Relaxed crystal structures

Ti4Co2Ge3 (Amm2), relaxed in r2SCAN:
{"group": "Amm2", "cell": {"a": 3.421, "b": 11.495, "c": 6.693}, "sites": [["Ti", "2a", 0, 0, 0.41], ["Ti", "4d", 0, 0.2018, 0.7941], ["Ti", "2b", 0.5, 0, 0.7487], ["Co", "4e", 0.5, 0.1316, 0.1286], ["Ge", "2a", 0, 0, 0.0233], ["Ge", "4e", 0.5, 0.3312, 0.9953]]}

Ti9Ni7Ge8 (Pm), relaxed in r2SCAN:
{"group": "Pm", "cell": {"a": 6.239, "b": 7.473, "c": 7.242, "beta": 90.7}, "sites": [["Ti", "1a", 0.0347, 0, 0.1735], ["Ti", "1a", 0.5264, 0, 0.3092], ["Ti", "1a", 0.1499, 0, 0.5533], ["Ni", "1a", 0.6468, 0, 0.945], ["Ge", "1a", 0.7514, 0, 0.6258], ["Ge", "1a", 0.2728, 0, 0.884], ["Ti", "1b", 0.025, 0.5, 0.18], ["Ti", "1b", 0.538, 0.5, 0.3062], ["Ni", "1b", 0.1466, 0.5, 0.5607], ["Ni", "1b", 0.6457, 0.5, 0.933], ["Ge", "1b", 0.7681, 0.5, 0.6162], ["Ge", "1b", 0.26, 0.5, 0.8793], ["Ti", "2c", 0.9759, 0.2445, 0.8205], ["Ti", "2c", 0.4735, 0.2564, 0.6865], ["Ni", "2c", 0.865, 0.2467, 0.4381], ["Ni", "2c", 0.3699, 0.2531, 0.056], ["Ge", "2c", 0.2483, 0.2613, 0.3634], ["Ge", "2c", 0.7452, 0.251, 0.1212]]}

Ti9Ru15Ge8 (F-43m), relaxed in r2SCAN:
{"group": "F-43m", "cell": {"a": 12.113}, "sites": [["Ti", "4a", 0, 0, 0], ["Ti", "16e", 0.1267, 0.1267, 0.1267], ["Ti", "16e", 0.6247, 0.6247, 0.6247], ["Ge", "16e", 0.3758, 0.3758, 0.3758], ["Ge", "16e", 0.8739, 0.8739, 0.8739], ["Ru", "4b", 0.5, 0.5, 0.5], ["Ru", "4c", 0.25, 0.25, 0.25], ["Ru", "4d", 0.75, 0.75, 0.75], ["Ru", "24f", 0.2496, 0, 0], ["Ru", "24g", 0, 0.25, 0.25]]}

Ti21Ge11 (Amm2), relaxed in r2SCAN:
{"group": "Amm2", "cell": {"a": 10.406, "b": 13.153, "c": 7.554}, "sites": [["Ti", "2a", 0, 0, 0.603], ["Ti", "2a", 0, 0, 0.2406], ["Ti", "4d", 0, 0.1193, 0.8833], ["Ge", "4d", 0, 0.3048, 0.7055], ["Ti", "2b", 0.5, 0, 0.269], ["Ti", "4e", 0.5, 0.1257, 0.8897], ["Ge", "2b", 0.5, 0, 0.6271], ["Ge", "4e", 0.5, 0.3054, 0.7087], ["Ti", "4c", 0.2488, 0, 0.7725], ["Ti", "8f", 0.253, 0.1253, 0.1399], ["Ge", "4c", 0.2367, 0, 0.4093], ["Ge", "8f", 0.2525, 0.3054, 0.3199], ["Ti", "8f", 0.1258, 0.3301, 0.0118], ["Ti", "8f", 0.3763, 0.3347, 0.0136]]}

Ti17Ru31Ge16 (I-43m), relaxed in r2SCAN:
{"group": "I-43m", "cell": {"a": 12.095}, "sites": [["Ti", "2a", 0, 0, 0], ["Ti", "8c", 0.1264, 0.1264, 0.1264], ["Ti", "24g", 0.3752, 0.3752, 0.125], ["Ge", "8c", 0.3741, 0.3741, 0.3741], ["Ge", "24g", 0.1247, 0.1247, 0.3751], ["Ru", "6b", 0, 0.5, 0.5], ["Ru", "8c", 0.2504, 0.2504, 0.2504], ["Ru", "12e", 0.25, 0, 0], ["Ru", "12d", 0.25, 0.5, 0], ["Ru", "24g", 0.2508, 0.2508, 0.0001]]}

Ti17Ru25Rh6Ge16 (I-43m), relaxed in r2SCAN:
{"group": "I-43m", "cell": {"a": 12.109}, "sites": [["Ti", "2a", 0, 0, 0], ["Ti", "8c", 0.1256, 0.1256, 0.1256], ["Ti", "24g", 0.3741, 0.3741, 0.1242], ["Ge", "8c", 0.3766, 0.3766, 0.3766], ["Ge", "24g", 0.1255, 0.1255, 0.3756], ["Ru", "6b", 0, 0.5, 0.5], ["Ru", "8c", 0.2509, 0.2509, 0.2509], ["Rh", "12e", 0.2537, 0, 0], ["Ru", "12d", 0.25, 0.5, 0], ["Ru", "24g", 0.2508, 0.2508, 0.0001]]}

Ti9Ru15Ge8 (Amm2), relaxed in r2SCAN:
{"group": "Amm2", "cell": {"a": 8.566, "b": 8.565, "c": 12.112}, "sites": [["Ti", "2a", 0, 0, 0], ["Ru", "2a", 0, 0, 0.2497], ["Ru", "2a", 0, 0, 0.5001], ["Ru", "2a", 0, 0, 0.7513], ["Ru", "2b", 0.5, 0, -0.0001], ["Ru", "2b", 0.5, 0, 0.2499], ["Ru", "2b", 0.5, 0, 0.5], ["Ru", "2b", 0.5, 0, 0.7496], ["Ru", "8f", 0.2495, 0.2496, 0.0001], ["Ru", "8f", 0.2517, 0.25, 0.25], ["Ti", "4d", 0, 0.2538, 0.1268], ["Ti", "4e", 0.5, 0.2502, 0.1247], ["Ti", "4c", 0.2536, 0, 0.8733], ["Ti", "4c", 0.25, 0, 0.3754], ["Ge", "4d", 0, 0.2528, 0.8743], ["Ge", "4e", 0.5, 0.2511, 0.8757], ["Ge", "4c", 0.2522, 0, 0.1261], ["Ge", "4c", 0.2504, 0, 0.6242]]}

Ti9Ru15Ge8 (P42/nnm), relaxed in r2SCAN:
{"group": "P4_2/nnm", "origin": 1, "cell": {"a": 12.121, "c": 6.049}, "sites": [["Ti", "2a", 0, 0, 0], ["Ti", "8m", 0.1268, 0.1268, 0.2533], ["Ti", "8k", 0.1247, 0.6247, 0.25], ["Ge", "8m", 0.1259, 0.1259, 0.7485], ["Ge", "8l", 0.1245, 0.6245, 0.75], ["Ru", "2b", 0, 0, 0.5], ["Ru", "4c", 0, 0.5, 0], ["Ru", "8i", 0.2497, 0, 0], ["Ru", "8j", 0.2516, 0, 0.5], ["Ru", "8m", 0.2507, 0.2507, -0.0004]]}

Ti9Ru15Ge8 (Amm2), relaxed in r2SCAN:
{"group": "Amm2", "cell": {"a": 4.279, "b": 17.133, "c": 12.12}, "sites": [["Ti", "2a", 0, 0, 0], ["Ru", "2a", 0, 0, 0.2492], ["Ru", "2a", 0, 0, 0.4996], ["Ru", "2a", 0, 0, 0.7499], ["Ru", "4d", 0, 0.2515, -0.0009], ["Ru", "4d", 0, 0.2498, 0.2489], ["Ru", "4e", 0.5, 0.1247, -0.0008], ["Ru", "4e", 0.5, 0.1257, 0.251], ["Ru", "4e", 0.5, 0.1247, 0.4995], ["Ru", "4e", 0.5, 0.1259, 0.7477], ["Ti", "2b", 0.5, 0, 0.1295], ["Ti", "2b", 0.5, 0, 0.6243], ["Ti", "4e", 0.5, 0.25, 0.124], ["Ti", "4d", 0, 0.1271, 0.873], ["Ti", "4d", 0, 0.1247, 0.3745], ["Ge", "2b", 0.5, 0, 0.8713], ["Ge", "2b", 0.5, 0, 0.3759], ["Ge", "4e", 0.5, 0.2501, 0.8749], ["Ge", "4d", 0, 0.1268, 0.125], ["Ge", "4d", 0, 0.1246, 0.624]]}

Ti8Ru13Ge7 (Cm), relaxed in r2SCAN:
{"group": "Cm", "cell": {"a": 18.684, "b": 4.281, "c": 10.498, "beta": 112.01}, "sites": [["Ti", "2a", 0, 0, 0], ["Ti", "2a", 0, 0, 0.2542], ["Ti", "2a", 0.2852, 0, 0.1073], ["Ti", "2a", 0.5739, 0, 0.9628], ["Ti", "2a", 0.8549, 0, 0.818], ["Ti", "2a", 0.1427, 0, 0.6792], ["Ti", "2a", 0.4279, 0, 0.5361], ["Ti", "2a", 0.7134, 0, 0.3928], ["Ru", "2a", 0.1422, 0, 0.9291], ["Ru", "2a", 0.2843, 0, 0.8563], ["Ru", "2a", 0.4284, 0, 0.7864], ["Ru", "2a", 0.5716, 0, 0.7127], ["Ru", "2a", 0.7139, 0, 0.6427], ["Ru", "2a", 0.8558, 0, 0.569], ["Ru", "2a", -0.0005, 0, 0.5007], ["Ru", "2a", 0.143, 0, 0.4312], ["Ru", "2a", 0.2849, 0, 0.3569], ["Ru", "2a", 0.4276, 0, 0.2881], ["Ru", "2a", 0.5705, 0, 0.2138], ["Ru", "2a", 0.7149, 0, 0.1437], ["Ru", "2a", 0.8572, 0, 0.0716], ["Ge", "2a", 0.1439, 0, 0.1819], ["Ge", "2a", 0.4264, 0, 0.0369], ["Ge", "2a", 0.7145, 0, 0.8929], ["Ge", "2a", -0.001, 0, 0.7469], ["Ge", "2a", 0.2856, 0, 0.6069], ["Ge", "2a", 0.5711, 0, 0.4642], ["Ge", "2a", 0.8565, 0, 0.3214]]}

Ti8Ru13Ge7 (P1), relaxed in r2SCAN:
{"group": "P1", "cell": {"a": 9.577, "b": 9.577, "c": 9.588, "alpha": 72.56, "beta": 72.51, "gamma": 72.53}, "sites": [["Ti", "1a", 0, 0, 0], ["Ti", "1a", 0.4281, 0.7145, 0.8577], ["Ti", "1a", 0.1271, 0.1268, 0.1272], ["Ti", "1a", 0.7643, 0.1995, 0.9099], ["Ti", "1a", 0.4109, 0.2671, 0.6981], ["Ti", "1a", 0.0533, 0.3389, 0.483], ["Ti", "1a", 0.696, 0.4111, 0.2685], ["Ti", "1a", 0.3374, 0.4792, 0.0575], ["Ti", "1a", 0.9819, 0.554, 0.8409], ["Ti", "1a", 0.6276, 0.6237, 0.6227], ["Ti", "1a", 0.2682, 0.6964, 0.4115], ["Ti", "1a", 0.91, 0.7642, 0.1999], ["Ti", "1a", 0.5549, 0.842, 0.9851], ["Ti", "1a", 0.196, 0.9133, 0.7615], ["Ti", "1a", 0.8401, 0.9817, 0.554], ["Ti", "1a", 0.4823, 0.0532, 0.3396], ["Ru", "1a", 0.321, 0.0346, 0.8934], ["Ru", "1a", 0.6434, 0.0722, 0.7852], ["Ru", "1a", 0.9644, 0.107, 0.6793], ["Ru", "1a", 0.2865, 0.1449, 0.5693], ["Ru", "1a", 0.6075, 0.1782, 0.4651], ["Ru", "1a", 0.9282, 0.2153, 0.3581], ["Ru", "1a", 0.25, 0.2498, 0.2513], ["Ru", "1a", 0.5703, 0.2855, 0.1451], ["Ru", "1a", 0.8929, 0.3209, 0.036], ["Ru", "1a", 0.2143, 0.3569, 0.9297], ["Ru", "1a", 0.5349, 0.3942, 0.8225], ["Ru", "1a", 0.858, 0.4291, 0.7136], ["Ru", "1a", 0.1787, 0.4641, 0.6086], ["Ru", "1a", 0.5004, 0.4989, 0.5004], ["Ru", "1a", 0.8213, 0.5351, 0.3937], ["Ru", "1a", 0.1421, 0.569, 0.2897], ["Ru", "1a", 0.4635, 0.6078, 0.1791], ["Ru", "1a", 0.7849, 0.6422, 0.0737], ["Ru", "1a", 0.1076, 0.6796, 0.965], ["Ru", "1a", 0.7493, 0.7498, 0.7512], ["Ru", "1a", 0.0712, 0.7851, 0.6419], ["Ru", "1a", 0.3931, 0.8213, 0.5366], ["Ru", "1a", 0.7146, 0.8569, 0.4293], ["Ru", "1a", 0.0359, 0.8926, 0.3216], ["Ru", "1a", 0.3575, 0.9293, 0.2167], ["Ru", "1a", 0.6801, 0.9649, 0.1076], ["Ge", "1a", 0.4467, 0.1605, 0.0181], ["Ge", "1a", 0.0904, 0.2344, 0.8022], ["Ge", "1a", 0.732, 0.3033, 0.5899], ["Ge", "1a", 0.3755, 0.3755, 0.3763], ["Ge", "1a", 0.0175, 0.4467, 0.1609], ["Ge", "1a", 0.6632, 0.516, 0.9486], ["Ge", "1a", 0.3021, 0.5879, 0.7316], ["Ge", "1a", 0.9466, 0.6608, 0.5192], ["Ge", "1a", 0.5886, 0.7322, 0.3044], ["Ge", "1a", 0.2322, 0.8023, 0.0938], ["Ge", "1a", 0.8741, 0.8731, 0.874], ["Ge", "1a", 0.5189, 0.9486, 0.6594], ["Ge", "1a", 0.1601, 0.018, 0.4465], ["Ge", "1a", 0.8019, 0.0905, 0.2357]]}

Ti8Ru13Ge7 (P-1), relaxed in r2SCAN:
{"group": "P-1", "cell": {"a": 7.423, "b": 7.421, "c": 14.837, "alpha": 99.64, "beta": 99.59, "gamma": 99.56}, "sites": [["Ti", "2i", 0.3928, 0.8215, 0.268], ["Ti", "1a", 0, 0, 0], ["Ti", "1b", 0, 0, 0.5], ["Ti", "2i", 0.5713, 0.2869, 0.0714], ["Ti", "2i", 0.1391, 0.5679, 0.141], ["Ti", "2i", 0.7202, 0.8585, 0.213], ["Ti", "2i", 0.2839, 0.1477, 0.2858], ["Ti", "2i", 0.8576, 0.4286, 0.3567], ["Ti", "2i", 0.4299, 0.7131, 0.431], ["Ru", "2i", 0.1786, 0.4656, 0.3036], ["Ru", "2i", 0.9644, 0.1082, 0.3396], ["Ru", "2i", 0.75, 0.7496, 0.3744], ["Ru", "2i", 0.5362, 0.3935, 0.4111], ["Ru", "2i", 0.3207, 0.0349, 0.445], ["Ru", "2i", 0.1075, 0.6783, 0.4832], ["Ru", "2i", 0.607, 0.1784, 0.2321], ["Ru", "2i", 0.8214, 0.5348, 0.1956], ["Ru", "2i", 0.0368, 0.8931, 0.1607], ["Ru", "2i", 0.249, 0.25, 0.1241], ["Ru", "2i", 0.4642, 0.6085, 0.09], ["Ru", "2i", 0.6791, 0.9653, 0.0526], ["Ru", "2i", 0.8932, 0.3215, 0.0183], ["Ge", "2i", 0.7845, 0.643, 0.0355], ["Ge", "2i", 0.3579, 0.9298, 0.1061], ["Ge", "2i", 0.9281, 0.2141, 0.1787], ["Ge", "2i", 0.5013, 0.4976, 0.2496], ["Ge", "2i", 0.0681, 0.7848, 0.3222], ["Ge", "2i", 0.6454, 0.0727, 0.3939], ["Ge", "2i", 0.2133, 0.3566, 0.4645]]}

Ti8Ru13Ge7 (R3m), relaxed in r2SCAN:
{"group": "R3m", "cell": {"a": 4.28, "c": 73.61}, "sites": [["Ti", "3a", 0, 0, 0], ["Ti", "3a", 0, 0, 0.0369], ["Ru", "3a", 0, 0, 0.0723], ["Ge", "3a", 0, 0, 0.1077], ["Ru", "3a", 0, 0, 0.1432], ["Ti", "3a", 0, 0, 0.1787], ["Ru", "3a", 0, 0, 0.2141], ["Ge", "3a", 0, 0, 0.2495], ["Ru", "3a", 0, 0, 0.2847], ["Ti", "3a", 0, 0, 0.3204], ["Ru", "3a", 0, 0, 0.3578], ["Ge", "3a", 0, 0, 0.3937], ["Ru", "3a", 0, 0, 0.4293], ["Ti", "3a", 0, 0, 0.4647], ["Ru", "3a", 0, 0, 0.5002], ["Ge", "3a", 0, 0, 0.5356], ["Ru", "3a", 0, 0, 0.571], ["Ti", "3a", 0, 0, 0.6067], ["Ru", "3a", 0, 0, 0.6427], ["Ge", "3a", 0, 0, 0.6797], ["Ru", "3a", 0, 0, 0.7156], ["Ti", "3a", 0, 0, 0.7507], ["Ru", "3a", 0, 0, 0.7863], ["Ge", "3a", 0, 0, 0.8217], ["Ru", "3a", 0, 0, 0.8571], ["Ti", "3a", 0, 0, 0.8926], ["Ru", "3a", 0, 0, 0.928], ["Ge", "3a", 0, 0, 0.9633]]}

Ti8Ru13Ge7 (P4/nmm), relaxed in r2SCAN:
{"group": "P4/nmm", "origin": 2, "cell": {"a": 4.263, "c": 42.991}, "sites": [["Ti", "2a", 0.75, 0.25, 0], ["Ti", "2c", 0.25, 0.25, 0.1124], ["Ti", "2c", 0.25, 0.25, 0.2537], ["Ti", "2c", 0.25, 0.25, 0.3945], ["Ti", "2c", 0.25, 0.25, 0.5352], ["Ti", "2c", 0.25, 0.25, 0.6759], ["Ti", "2c", 0.25, 0.25, 0.8166], ["Ti", "2c", 0.25, 0.25, 0.9556], ["Ru", "2b", 0.75, 0.25, 0.5], ["Ru", "4f", 0.75, 0.25, 0.0779], ["Ru", "4f", 0.75, 0.25, 0.1485], ["Ru", "4f", 0.75, 0.25, 0.2188], ["Ru", "4f", 0.75, 0.25, 0.2891], ["Ru", "4f", 0.75, 0.25, 0.3594], ["Ru", "4f", 0.75, 0.25, 0.4297], ["Ge", "2c", 0.25, 0.25, 0.0402], ["Ge", "2c", 0.25, 0.25, 0.1833], ["Ge", "2c", 0.25, 0.25, 0.3241], ["Ge", "2c", 0.25, 0.25, 0.4648], ["Ge", "2c", 0.25, 0.25, 0.6055], ["Ge", "2c", 0.25, 0.25, 0.7462], ["Ge", "2c", 0.25, 0.25, 0.8865]]}

Ti8Ru13Ge7 (R3m), relaxed in r2SCAN:
{"group": "R3m", "cell": {"a": 4.281, "c": 147.127}, "sites": [["Ti", "3a", 0, 0, 0], ["Ti", "3a", 0, 0, 0.3581], ["Ti", "3a", 0, 0, 0.0183], ["Ti", "3a", 0, 0, 0.0904], ["Ti", "3a", 0, 0, 0.1613], ["Ti", "3a", 0, 0, 0.2323], ["Ti", "3a", 0, 0, 0.3034], ["Ti", "3a", 0, 0, 0.3764], ["Ti", "3a", 0, 0, 0.4474], ["Ti", "3a", 0, 0, 0.5183], ["Ti", "3a", 0, 0, 0.5893], ["Ti", "3a", 0, 0, 0.6602], ["Ti", "3a", 0, 0, 0.7334], ["Ti", "3a", 0, 0, 0.8043], ["Ti", "3a", 0, 0, 0.8753], ["Ti", "3a", 0, 0, 0.9463], ["Ru", "3a", 0, 0, 0.0369], ["Ru", "3a", 0, 0, 0.0727], ["Ru", "3a", 0, 0, 0.1082], ["Ru", "3a", 0, 0, 0.1436], ["Ru", "3a", 0, 0, 0.1791], ["Ru", "3a", 0, 0, 0.2145], ["Ru", "3a", 0, 0, 0.25], ["Ru", "3a", 0, 0, 0.2855], ["Ru", "3a", 0, 0, 0.3212], ["Ru", "3a", 0, 0, 0.3942], ["Ru", "3a", 0, 0, 0.4297], ["Ru", "3a", 0, 0, 0.4651], ["Ru", "3a", 0, 0, 0.5006], ["Ru", "3a", 0, 0, 0.5361], ["Ru", "3a", 0, 0, 0.5715], ["Ru", "3a", 0, 0, 0.607], ["Ru", "3a", 0, 0, 0.6423], ["Ru", "3a", 0, 0, 0.679], ["Ru", "3a", 0, 0, 0.7159], ["Ru", "3a", 0, 0, 0.7512], ["Ru", "3a", 0, 0, 0.7866], ["Ru", "3a", 0, 0, 0.8221], ["Ru", "3a", 0, 0, 0.8576], ["Ru", "3a", 0, 0, 0.893], ["Ru", "3a", 0, 0, 0.9285], ["Ru", "3a", 0, 0, 0.9639], ["Ge", "3a", 0, 0, 0.0548], ["Ge", "3a", 0, 0, 0.1259], ["Ge", "3a", 0, 0, 0.1968], ["Ge", "3a", 0, 0, 0.2678], ["Ge", "3a", 0, 0, 0.3398], ["Ge", "3a", 0, 0, 0.4119], ["Ge", "3a", 0, 0, 0.4828], ["Ge", "3a", 0, 0, 0.5538], ["Ge", "3a", 0, 0, 0.6247], ["Ge", "3a", 0, 0, 0.6978], ["Ge", "3a", 0, 0, 0.7689], ["Ge", "3a", 0, 0, 0.8398], ["Ge", "3a", 0, 0, 0.9108], ["Ge", "3a", 0, 0, 0.9817]]}
